Relaxed surfaces of BaCuAl3N4 (P-1)

Miller indices refer to the conventional cell with roughly a = 5.9 Å, b = 7.6 Å, c = 10.1 Å, alpha = 83.0°, beta = 76.6°, gamma = 79.4°. A slab's termination, or an adsorbate's site, needn't be the most stable one. Unless it was free, the lattice is the bulk crystal's, which may come from another functional.

A (100) slab (24 Al, 8 Ba, 8 Cu and 32 N atoms), relaxed in r2SCAN:
72
Lattice="7.6071 0 0 1.0684 10.0107 0 0 0 27.2595" pbc="T T F"
Ba 1.384 9.779 7.866
Ba 4.193 4.724 8.14
N 5.13 2.225 8.656
N 1.405 7.353 8.903
N 3.815 9.909 9.029
Al 4.463 0.548 9.12
N 6.968 4.718 9.169
Cu 3.306 7.94 9.213
Al 6.721 2.901 9.287
Al 0.95 5.658 9.416
N 6.751 9.348 9.819
N 0.49 1.89 9.944
N 4.606 6.673 10.088
N 2.288 4.603 10.159
Al 8.213 8.211 10.372
Al 1.813 0.539 10.497
Cu 4.4 2.651 10.563
Al 6.091 5.598 10.557
Al 5.536 8.19 10.737
Cu 6.555 0.974 11.028
Al 1.478 3.138 11.009
Al 3.495 5.627 11.157
N 7.119 6.977 11.307
N 1.836 9.224 11.443
N 2.773 1.787 11.605
N 5.073 4.403 11.626
Cu 0.798 5.735 12.217
N 4.775 8.931 12.316
Al 6.249 3.25 12.572
N 0.503 3.709 12.615
Al 3.015 8.287 12.601
Al 3.957 0.75 12.676
N 5.73 1.401 12.772
N 2.824 6.398 12.755
Ba 7.427 8.684 13.452
Ba 0.93 1.179 13.626
Ba 3.254 3.752 13.634
Ba 5.433 6.258 13.807
N 6.062 3.53 14.488
N 2.428 8.544 14.505
N 3.681 1.222 14.645
Al 7.834 4.181 14.584
Al 5.542 1.681 14.688
Al 2.237 6.655 14.658
N 8.085 6.01 14.944
Cu 4.455 9.207 15.043
N 6.719 0.528 15.634
N 1.411 3.144 15.655
N 3.416 5.718 15.817
N 5.741 7.964 15.953
Al 1.757 9.314 16.102
Cu 5.236 3.957 16.231
Al 2.706 1.793 16.25
Al 7.323 6.752 16.522
Cu 7.391 2.28 16.696
Al 6.769 9.344 16.703
Al 2.371 4.392 16.762
Al 4.647 6.731 16.888
N 1.896 0.328 17.101
N 8.254 8.269 17.172
N 3.694 3.041 17.315
N 6.109 5.594 17.44
Al 4.303 9.283 17.843
Al 5.07 2.03 17.972
Cu 1.947 7.001 18.047
N 4.823 0.213 18.091
Al 7.328 4.383 18.14
N 1.437 5.033 18.23
N 3.848 7.589 18.357
N 6.661 2.706 18.603
Ba 7.598 0.207 19.119
Ba 3.868 5.163 19.394

A (01-1) slab (24 Al, 8 Ba, 8 Cu and 32 N atoms), relaxed in r2SCAN:
72
Lattice="5.9618 0 0 2.3697 12.7505 0 0 0 27.2168" pbc="T T F"
Ba 2.455 11.134 7.8
Ba 3.82 7.112 7.954
N 1.93 5.65 8.719
N 1.669 8.733 8.767
N 6.417 12.304 8.818
N 2.788 2.61 9.097
Al 1.539 3.902 9.093
Al 6.963 7.116 9.277
Cu 5.591 10.667 9.298
Al 2.763 0.81 9.437
N 1.078 0.136 9.94
N 5.861 3.591 9.865
N 5.367 6.784 10.097
N 4.209 9.71 10.169
Al 4.145 2.943 10.315
Al 7.529 12.618 10.318
Al 2.344 9.276 10.411
Cu 2.735 5.814 10.613
Al 5.546 5.097 10.926
Cu 0.863 2.172 10.978
Al 3.863 11.398 11.017
Al 4.67 8.163 11.101
N 4.117 1.185 11.174
N 7.947 10.981 11.266
N 3.801 4.365 11.61
N 2.743 7.766 11.559
Cu 6.352 10.193 12.062
N 6.777 5.349 12.37
Al 2.865 0.86 12.513
Al 7.216 7.177 12.621
Al 2.19 4.066 12.657
N 5.7 8.37 12.699
N 4.702 11.803 12.653
N 1.635 2.247 12.805
Ba 4.174 6.274 13.64
Ba 3.234 9.627 13.577
Ba 8.154 12.727 13.553
Ba 5.217 3.174 13.664
N 3.405 0.904 14.411
N 1.709 7.531 14.518
N 2.707 4.098 14.564
Al 6.155 8.724 14.596
Al 5.219 11.836 14.56
Al 2.174 2.291 14.704
N 6.593 10.552 14.846
Cu 7.019 5.708 15.155
N 3.607 11.537 15.607
N 4.666 8.135 15.658
N 0.922 1.966 16.043
N 5.424 4.92 15.951
Al 2.739 7.738 16.116
Cu 4.176 0.979 16.239
Al 3.546 4.503 16.2
Al 7.825 10.805 16.29
Cu 4.674 10.088 16.604
Al 5.065 6.626 16.806
Al 0.894 0.208 16.901
Al 5.841 3.283 16.899
N 3.199 6.192 17.048
N 2.042 9.117 17.12
N 3.961 3.015 17.276
N 7.51 12.31 17.352
Al 2.276 2.34 17.78
Cu 1.818 5.234 17.919
Al 6.407 8.785 17.939
N 2.251 0.541 18.12
Al 5.87 11.999 18.124
N 0.992 3.598 18.399
N 5.74 7.168 18.449
N 5.479 10.251 18.497
Ba 3.588 8.79 19.263
Ba 4.954 4.767 19.416

A (001) slab (24 Al, 8 Ba, 8 Cu and 32 N atoms), relaxed in r2SCAN:
72
Lattice="5.9618 0 0 1.3347 7.4891 0 0 0 34.8203" pbc="T T F"
Ba 0.492 1.2 7.817
N 3.223 6.81 8.032
N 1.698 3.828 8.453
Cu 3.468 3.348 8.728
Al 5.967 4.372 8.756
Al 2.173 5.653 8.962
N 6.227 6.151 9.125
Al 4.526 6.904 9.285
N 4.993 3.243 9.863
N 3.071 0.825 10.482
N 3.168 5.682 10.662
Al 4.521 1.728 11.131
Ba 1.54 3.033 11.167
Al 4.426 4.476 11.282
Cu 6.463 6.502 11.3
Al 3.172 7.372 11.526
N 6.079 0.784 11.638
N 3.973 2.999 12.454
N 5.642 5.177 12.508
N 3.484 7.415 13.407
Al 0.379 0.88 13.527
Al 5.155 3.704 13.742
Ba 2.084 5.013 13.744
Al 5.094 6.427 13.827
Cu 3.169 1.792 13.857
N 0.611 2.61 14.219
N 6.478 7.419 14.638
N 4.586 4.932 15.069
Al 1.317 2.729 15.943
N 3.236 2.135 15.956
Ba 3.128 7.06 16.144
Al 4.714 0.951 16.173
Al 3.732 3.933 16.416
N 1.838 4.436 16.56
Cu 6.189 5.562 16.624
N 6.23 1.653 17.139
N 5.581 7.201 17.681
Cu 5.622 3.293 18.196
N 4.011 4.419 18.26
Al 2.118 4.922 18.404
Al 5.763 0.414 18.647
Ba 2.721 1.795 18.676
Al 4.533 6.125 18.877
N 2.613 6.72 18.864
N 1.263 3.922 19.751
N 5.334 1.436 20.183
N 5.238 6.245 20.601
Al 0.755 2.428 20.994
Cu 2.68 7.063 20.964
Ba 3.766 3.842 21.077
Al 6.656 5.151 21.078
Al 4.136 0.486 21.293
N 2.366 1.44 21.413
N 6.169 3.678 22.312
N 1.876 5.856 22.366
N 4.398 0.582 23.182
Al 2.678 1.482 23.294
Cu 5.348 2.353 23.52
Al 1.424 4.379 23.538
Ba 4.31 5.822 23.653
Al 1.328 7.126 23.689
N 2.681 3.173 24.158
N 1.444 0.541 24.339
N 6.819 5.612 24.957
Al 1.324 1.951 25.535
N 5.585 2.704 25.695
Al 3.676 3.202 25.858
Al 5.844 4.483 26.064
Cu 2.382 5.507 26.092
N 4.151 5.027 26.367
N 2.627 2.045 26.788
Ba 4.023 0.166 27.004

A (100) slab (36 Al, 12 Ba, 12 Cu and 48 N atoms), relaxed in r2SCAN with the first 48 atoms held:
108
Lattice="7.6071 0 0 1.0684 10.0107 0 0 0 32.9979" pbc="T T F"
N 0.488 3.711 12.635
Al 3.943 0.769 12.673
N 5.718 1.417 12.751
N 2.878 6.385 12.758
Ba 7.42 8.721 13.466
Ba 0.925 1.18 13.638
Ba 3.259 3.751 13.621
Ba 5.439 6.22 13.793
N 6.073 3.514 14.509
N 2.375 8.557 14.502
N 3.696 1.22 14.624
Al 7.848 4.162 14.587
Al 5.548 1.683 14.68
Al 2.23 6.67 14.654
N 8.09 5.997 14.878
Cu 4.354 9.153 15.025
N 6.678 0.507 15.616
N 1.493 3.183 15.65
N 3.375 5.79 15.878
N 5.731 7.946 15.872
Al 1.695 9.353 16.124
Al 2.787 1.758 16.209
Cu 5.27 3.933 16.288
Al 7.264 6.788 16.343
Cu 7.567 2.231 16.71
Al 6.642 9.386 16.655
Al 2.444 4.406 16.788
Al 4.604 6.821 16.874
N 1.855 0.374 17.12
N 8.174 8.228 17.126
N 3.737 2.981 17.348
N 6.159 5.657 17.382
Cu 1.944 7.021 17.972
N 4.747 0.166 18.12
Al 7.289 4.481 18.318
Al 4.068 9.505 18.344
Al 4.989 2.001 18.411
N 1.534 4.944 18.373
N 6.764 2.649 18.489
N 3.924 7.618 18.496
Ba 8.466 9.954 19.205
Ba 1.971 2.413 19.377
Ba 4.305 4.983 19.36
Ba 6.485 7.453 19.532
N 7.119 4.747 20.247
N 3.421 9.79 20.24
Al 1.287 5.395 20.325
N 4.742 2.452 20.363
Ba 1.382 9.783 7.871
Ba 4.192 4.724 8.135
N 5.129 2.228 8.653
N 1.408 7.356 8.907
N 3.815 9.915 9.033
Al 4.464 0.55 9.117
N 6.976 4.72 9.167
Cu 3.309 7.945 9.214
Al 6.721 2.904 9.284
Al 0.955 5.663 9.421
N 6.752 9.349 9.816
N 0.488 1.896 9.945
N 4.613 6.675 10.08
N 2.289 4.603 10.166
Al 8.212 8.212 10.377
Al 1.812 0.546 10.501
Al 6.097 5.602 10.549
Cu 4.396 2.655 10.558
Al 5.536 8.195 10.738
Cu 6.552 0.975 11.018
Al 1.465 3.147 11.019
Al 3.51 5.623 11.149
N 7.121 6.976 11.311
N 1.835 9.227 11.443
N 2.76 1.803 11.612
N 5.082 4.402 11.617
Cu 0.819 5.761 12.235
N 4.768 8.948 12.306
Al 6.249 3.251 12.575
Al 3.018 8.287 12.592
Al 6.589 2.912 20.423
Al 3.28 7.888 20.406
N 1.53 7.226 20.692
Cu 4.411 0.403 20.763
N 7.755 1.761 21.381
N 2.47 4.361 21.386
N 4.463 6.947 21.555
N 6.784 9.199 21.687
Al 1.72 0.541 21.849
Al 3.765 3.017 21.979
Cu 6.285 5.189 21.979
Al 8.369 7.979 22.26
Al 6.74 0.562 22.449
Cu 0.834 3.508 22.44
Al 3.418 5.618 22.497
Al 5.693 7.963 22.621
N 2.941 1.56 22.832
N 1.686 9.5 22.918
N 4.742 4.268 23.053
N 7.154 6.825 23.182
Al 4.275 0.501 23.577
Al 6.116 3.26 23.714
N 5.862 1.444 23.831
Cu 2.989 8.229 23.784
Al 0.766 5.614 23.881
N 2.484 6.259 23.965
N 4.89 8.818 24.091
N 7.708 3.936 24.345
Ba 1.038 1.44 24.863
Ba 4.916 6.392 25.127
